Relaxed surfaces of F5Ba3O5Hf2K2Cl (P4mm)

Miller indices refer to the conventional cell with roughly a = 4.2 Å, c = 35.5 Å. A slab's termination, or an adsorbate's site, needn't be the most stable one. Unless it was free, the lattice is the bulk crystal's, which may come from another functional.

A (102) slab (30 Ba, 10 Cl, 50 F, 20 Hf, 20 K and 50 O atoms), relaxed in r2SCAN+rVV10 with the first 71 atoms held:
180
Lattice="4.1751 0 0 0 36.4521 0 0 0 39.856" pbc="T T F"
F 2.088 2.612 16.028
Cl 2.088 21.343 16.147
F 2.088 30.444 16.144
O 2.088 13.137 16.36
O 0 4.578 16.491
Hf 2.088 4.623 16.501
Ba 0 31.99 16.508
K 0 14.971 16.792
K 2.088 24.342 16.853
F 2.088 33.558 16.877
O 2.088 6.611 16.969
O 0 26.147 17.277
O 0 8.634 17.445
Hf 2.088 8.635 17.446
Cl 0 17.95 17.493
F 2.088 0.221 17.61
Ba 2.088 28.427 17.814
O 2.088 10.662 17.923
Ba 0 1.752 17.97
K 0 20.996 18.21
F 0 29.965 18.176
Hf 2.088 12.645 18.389
O 0 12.659 18.392
O 2.088 4.1 18.523
F 0 23.594 18.821
F 2.088 14.716 18.876
F 0 33.08 18.909
Ba 0 6.097 18.993
Hf 0 25.625 19.299
O 2.088 25.668 19.309
Ba 2.088 34.643 19.277
O 2.088 8.156 19.477
K 2.088 17.309 19.487
F 0 36.195 19.642
F 0 27.598 19.764
Ba 0 10.197 19.958
F 2.088 1.656 20.092
Cl 2.088 20.387 20.211
F 2.088 29.487 20.208
O 2.088 12.18 20.424
O 0 3.621 20.555
Hf 2.088 3.666 20.565
Ba 0 31.033 20.572
K 0 14.015 20.856
K 2.088 23.385 20.917
F 2.088 32.602 20.941
O 2.088 5.654 21.033
O 0 25.19 21.342
O 0 7.677 21.509
Hf 2.088 7.679 21.51
Cl 0 16.994 21.557
F 2.088 35.717 21.674
Ba 2.088 27.471 21.878
Ba 0 0.796 22.034
O 2.088 9.706 21.987
F 0 29.009 22.24
K 0 20.039 22.274
O 0 11.702 22.457
Hf 2.088 11.688 22.453
O 2.088 3.143 22.587
F 2.088 13.759 22.941
F 0 22.638 22.885
F 0 32.124 22.973
Ba 0 5.141 23.057
Ba 2.088 33.687 23.341
Hf 0 24.669 23.363
O 2.088 24.712 23.374
O 2.088 7.199 23.541
K 2.088 16.352 23.551
F 0 35.239 23.706
F 0 26.642 23.828
F 2.088 4.611 8
O 0 6.51 8.446
Hf 2.088 6.583 8.576
O 2.088 8.564 8.941
F 2.088 2.131 9.309
O 0 10.563 9.442
Hf 2.088 10.542 9.487
Ba 0 3.6 9.645
O 2.088 12.572 9.904
O 0 14.623 10.286
O 2.088 6.112 10.449
Hf 2.088 14.51 10.428
F 0 35.057 10.612
F 2.088 16.587 10.8
Ba 0 8.059 10.878
Ba 2.088 0.094 10.987
K 2.088 19.387 11.089
F 0 1.677 11.408
O 2.088 10.084 11.387
Ba 0 12.112 11.823
Cl 2.088 22.376 11.758
F 2.088 3.607 11.883
F 2.088 31.408 12.001
O 2.088 14.093 12.319
Ba 0 32.937 12.305
O 0 5.55 12.444
Hf 2.088 5.578 12.488
K 0 16.013 12.713
K 2.088 25.599 12.7
F 2.088 34.551 12.707
O 2.088 7.577 12.947
Cl 0 18.982 13.195
F 2.088 1.136 13.424
O 0 9.607 13.395
Hf 2.088 9.589 13.442
O 0 27.349 13.353
Ba 0 2.65 13.841
Ba 2.088 29.322 13.789
O 2.088 11.628 13.877
K 0 22.122 13.912
F 0 30.954 14.021
O 0 13.629 14.333
Hf 2.088 13.598 14.379
O 2.088 5.05 14.455
F 0 24.623 14.666
F 0 34.003 14.727
F 2.088 15.681 14.802
Ba 0 7.04 14.955
Hf 0 26.657 15.201
Ba 2.088 35.563 15.16
K 2.088 18.384 15.335
O 2.088 26.69 15.29
O 2.088 9.127 15.423
F 0 0.68 15.523
F 0 28.611 15.844
Ba 0 11.148 15.927
Ba 0 9.213 24.019
F 2.088 0.631 24.144
F 2.088 28.569 24.341
Cl 2.088 19.422 24.37
O 2.088 11.23 24.466
O 0 2.584 24.589
Hf 2.088 2.668 24.657
Ba 0 30.124 24.673
K 0 12.986 24.946
K 2.088 22.385 24.904
O 2.088 4.659 25.06
F 2.088 31.699 25.136
O 0 24.264 25.408
O 0 6.65 25.565
Hf 2.088 6.668 25.613
Cl 0 15.962 25.749
F 2.088 34.786 25.854
O 2.088 8.703 25.98
Ba 2.088 26.577 25.964
Ba 0 36.387 26.041
F 0 28.09 26.421
O 0 10.678 26.495
K 0 18.89 26.454
O 2.088 2.213 26.611
Hf 2.088 10.656 26.552
F 0 21.669 26.859
Ba 0 4.155 27.008
F 2.088 12.727 27.116
F 0 31.151 27.146
Hf 0 23.704 27.327
O 2.088 23.745 27.418
Ba 2.088 32.76 27.54
O 2.088 6.19 27.572
F 0 34.309 27.828
K 2.088 15.199 27.897
Ba 0 8.245 27.97
F 0 25.623 27.995
F 2.088 27.558 28.42
O 2.088 10.048 28.456
Cl 2.088 18.321 28.595
Ba 0 29.141 28.842
K 2.088 21.302 28.862
K 0 11.896 28.997
F 2.088 30.629 29.23
O 0 23.099 29.355
Cl 0 14.921 30.072
Ba 2.088 25.615 30.104
F 0 27.062 30.508
K 0 17.876 30.681
F 0 20.594 30.844
Hf 0 22.617 31.187
O 2.088 22.572 31.416
F 0 24.538 31.788
